Relaxed surfaces of WNbO4 (I41md)

Miller indices refer to the conventional cell with roughly a = 6.9 Å, c = 5.7 Å. A slab's termination, or an adsorbate's site, needn't be the most stable one. Unless it was free, the lattice is the bulk crystal's, which may come from another functional.

A (100) slab (8 Nb, 32 O and 8 W atoms), relaxed in r2SCAN:
48
Lattice="5.7192 0 0 0 6.9262 0 0 0 28.2508" pbc="T T F"
O 0.044 3.463 7.477
O 2.846 3.463 7.494
Nb 4.337 3.463 8.725
O 4.292 1.349 8.785
W 1.461 3.463 8.785
O 4.292 5.577 8.785
O 1.378 1.525 8.891
O 1.378 5.401 8.891
W 0.109 0 9.08
Nb 2.728 0 9.202
O 0.003 3.463 10.204
O 2.825 3.463 10.243
O 5.694 0 10.919
O 2.851 0 11.064
W 2.958 3.463 12.209
O 4.227 1.919 12.326
O 1.42 2.056 12.284
Nb 5.584 3.463 12.347
O 1.42 4.87 12.284
O 4.227 5.007 12.326
Nb 1.271 0 12.525
W 4.425 0 12.522
O 2.856 0 13.906
O 5.666 0 14.07
O 2.806 3.463 14.181
O 5.715 3.463 14.345
W 1.565 3.463 15.729
Nb 4.131 3.463 15.726
Nb 2.724 0 15.904
O 1.367 1.544 15.925
O 1.367 5.382 15.925
W 0.099 0 16.042
O 4.279 1.407 15.966
O 4.279 5.519 15.966
O 5.71 3.463 17.187
O 2.834 3.463 17.332
O 2.863 0 18.047
O 5.685 0 18.008
Nb 5.588 3.463 19.049
W 2.968 3.463 19.171
O 4.238 1.938 19.36
O 4.238 4.988 19.36
Nb 1.478 0 19.526
W 4.32 0 19.466
O 1.432 2.114 19.466
O 1.432 4.812 19.466
O 2.904 0 20.774
O 5.706 0 20.757

A (110) slab (6 Nb, 24 O and 6 W atoms), relaxed in r2SCAN:
36
Lattice="5.6712 0 0 -2.7875 4.9389 0 0 0 29.2028" pbc="T T F"
O 2.203 3.7 7.12
O 1.497 0.864 7.57
W 1.565 2.548 8.451
Nb -2.666 4.788 8.558
O -0.154 1.755 9.347
O 1.203 4.274 9.405
O 2.64 1.846 9.851
O -1.492 4.118 9.927
W 4.316 2.29 10.9
Nb 2.936 0.117 10.972
O 0.284 3.13 11.872
O 4.641 0.659 11.976
O 3.219 3.1 12.303
O 1.644 0.682 12.4
Nb 1.56 2.529 13.382
W 2.897 4.782 13.372
O -0.096 1.687 14.355
O 1.318 4.266 14.458
O -1.517 4.266 14.745
O 2.739 1.687 14.848
Nb -1.276 2.529 15.821
W 0.061 4.782 15.831
O 4.48 0.682 16.803
O 0.383 3.1 16.9
O 1.806 0.659 17.227
O 3.119 3.13 17.331
Nb 0.1 0.117 18.231
W 1.48 2.29 18.303
O 1.344 4.118 19.276
O -0.196 1.846 19.352
O -1.632 4.274 19.798
O 2.682 1.755 19.856
Nb 0.169 4.788 20.645
W -1.271 2.548 20.752
O 4.332 0.864 21.633
O -0.632 3.7 22.083

A (310) slab (12 Nb, 48 O and 12 W atoms), relaxed in r2SCAN with the first 32 atoms held:
72
Lattice="5.7192 0 0 -2.8596 10.9512 0 0 0 28.7753" pbc="T T F"
O 1.434 7.908 11.812
O -1.488 8.032 11.77
O -0.059 2.798 11.891
O 2.864 2.84 12.015
Nb -0.099 6.571 12.258
W 2.981 6.571 12.258
O 2.864 10.302 12.5
O -0.059 10.343 12.624
O 4.231 5.109 12.745
O 1.434 5.233 12.704
Nb 1.331 3.285 13.353
W 4.41 3.285 13.353
O 1.434 1.337 14.002
O 4.231 1.462 13.961
O 2.801 7.179 14.081
O 0.005 7.22 14.206
W 2.981 0 14.448
Nb 5.621 0 14.448
O 2.864 3.731 14.69
O -0.059 3.773 14.815
O 1.371 9.49 14.935
O -1.425 9.614 14.894
Nb -1.528 7.666 15.543
W 1.551 7.666 15.543
O -1.425 5.718 16.192
O 1.371 5.842 16.151
O 2.801 0.608 16.272
O 0.005 0.649 16.396
W 0.121 4.38 16.638
Nb 2.761 4.38 16.638
O 0.005 8.112 16.881
O 2.801 8.153 17.005
O 1.437 9.265 6.633
O -1.395 9.914 7.412
O 0.073 5.072 7.677
O 2.835 5.076 7.711
W 0.093 8.8 7.851
Nb 2.8 8.824 8.003
O -1.429 7.428 8.183
O 1.369 7.328 8.314
Nb -1.365 5.364 8.81
W 1.482 5.51 8.992
O 4.291 3.423 9.464
O 1.335 3.704 9.603
O -0.016 9.329 9.679
O 2.86 9.435 9.826
W 0.119 2.204 10.114
Nb 2.703 2.251 10.208
O 4.267 0.851 10.319
O -0.032 5.948 10.253
O 2.846 5.933 10.325
O 1.392 0.712 10.479
W -1.305 9.844 11.156
Nb 1.28 9.86 11.177
O 1.354 2.892 17.05
O 4.3 3.052 17.111
W 1.525 1.101 17.661
Nb 4.4 1.171 17.864
O -1.524 10.237 18.295
O 0.003 4.964 18.521
O 1.427 10.105 18.533
O 2.833 4.994 18.653
Nb -0.171 8.752 18.671
W 2.978 8.75 18.79
O 2.87 1.505 18.959
O 0.093 1.555 18.987
O -1.447 7.266 19.341
O 1.397 7.617 19.549
Nb 1.372 5.677 19.925
W -1.307 5.457 19.969
O 0.053 4.8 21.082
O 2.928 5.739 21.121

A (211) slab (10 Nb, 40 O and 10 W atoms), relaxed in r2SCAN with the first 21 atoms held:
60
Lattice="5.6712 0 0 -1.3456 8.8809 0 0 0 28.2718" pbc="T T F"
O 5.433 0.861 11.722
O 1.58 5.459 11.729
W 1.333 1.904 12.338
O 2.973 3.148 12.711
O -0.142 7.397 12.837
O 0.249 3.355 13.009
W -0.061 5.315 13.019
O 2.693 7.648 13.217
Nb 0.002 0.002 13.596
O 1.643 1.146 14.146
O 4.039 5.473 14.221
Nb 4.279 3.413 14.277
O 1.203 5.622 14.446
O 4.367 1.339 14.452
W 2.775 6.665 15.062
O 4.415 7.909 15.434
O 2.645 3.277 15.561
W 2.726 1.195 15.743
O 1.691 8.116 15.732
O -0.19 3.528 15.941
Nb 1.443 4.763 16.319
O 0.958 3.019 7.101
O 0.942 6.649 7.175
W 1.231 4.788 7.671
O 4.098 7.078 7.98
Nb 0.049 8.03 8.239
O -0.434 4.708 8.61
O 2.912 0.26 8.741
O 0.099 0.73 8.817
O 2.539 4.955 8.93
Nb 0.15 2.726 8.956
W 4.132 5.994 9.647
O 4.049 2.598 9.923
O 0.16 7.202 9.948
W 4.112 0.526 10.206
O 3.099 7.443 10.381
O 1.263 2.865 10.466
Nb 2.905 4.134 10.871
O 4.541 5.225 11.417
O 2.595 0.722 11.479
Nb 1.53 7.56 11.64
O 1.105 1.35 16.926
O 3.093 5.911 16.869
O 0.194 6.106 17.034
Nb 0.063 8.149 17
O 3.93 1.435 17.266
W -0.147 2.473 17.835
O 1.469 3.729 18.187
O 4.153 8.029 18.27
O 4.339 3.983 18.47
W 4.111 6.002 18.573
O 1.371 8.09 18.607
Nb 4.246 0.65 19.129
O 0.215 1.735 19.56
Nb 2.696 3.792 19.635
O -0.06 6.174 19.66
W 1.91 6.662 19.929
O 3.179 1.98 20.059
O 2.774 7.988 20.741
O 1.846 4.951 20.866
